Relaxed surfaces of CZr2Pb2 (P-3m1)

Miller indices refer to the conventional cell with roughly a = 3.4 Å, c = 10.3 Å. A slab's termination, or an adsorbate's site, needn't be the most stable one. Unless it was free, the lattice is the bulk crystal's, which may come from another functional.

A (0001) slab (1 C, 2 Pb and 2 Zr atoms), relaxed in r2SCAN with the first 3 atoms held:
5
Lattice="3.3682 0 0 -1.6841 2.9169 0 0 0 22.9142" pbc="T T F"
Zr 1.684 0.972 10.214
C 0 0 11.457
Zr 0 1.945 12.7
Pb 0 1.945 7.508
Pb 1.684 0.972 15.407
